Relaxed structures: P-3m1 PtTe2(0001) on R-3m PtTe(0001)

1 cell of PtTe2(0001) on 1 of PtTe(0001), with [1-210] along [1-210]; the film is strained by −2.0% and −2.0% in the plane and +3.6% along its normal. The learned potential PET-MAD placed the film on the substrate, for up to three pairs of terminations. DFT then relaxed up to 6 Å on each side of the interface, with the rest of the substrate held and the rest of the film rigid, and the same atoms of each slab alone.

The interface (7 Pt and 10 Te atoms), relaxed in r2SCAN+rVV10:
17
Lattice="3.96 0 0 -1.98 3.4294 0 0 0 40.32" pbc="T T F"
Te 1.974 3.427 6.527
Pt -0.005 2.284 7.762
Pt 1.976 1.142 9.249
Te 3.956 0 10.502
Te 0.003 2.286 13.241
Pt 1.981 1.144 14.49
Pt 0.001 0.001 15.964
Te 0.004 2.286 17.206
Te 1.978 1.149 19.871
Pt 0.003 0.003 21.293
Te 0.004 2.288 22.679
Te 1.963 1.159 25.38
Pt 3.943 0.016 26.789
Te -0.017 2.302 28.198
Te 1.965 1.155 30.93
Pt 3.946 0.012 32.331
Te -0.015 2.298 33.76

The strained slab of P-3m1 PtTe2(0001) alone (3 Pt and 6 Te atoms), relaxed in r2SCAN+rVV10:
9
Lattice="3.96 0 0 -1.98 3.4294 0 0 0 28" pbc="T T F"
Te 1.982 1.149 7.041
Pt 0.003 0.005 8.468
Te 0.004 2.291 9.847
Te 1.979 1.154 12.594
Pt -0.001 0.011 14.002
Te -0.002 2.297 15.411
Te 1.981 1.15 18.143
Pt 0.001 0.007 19.545
Te 0.001 2.293 20.974
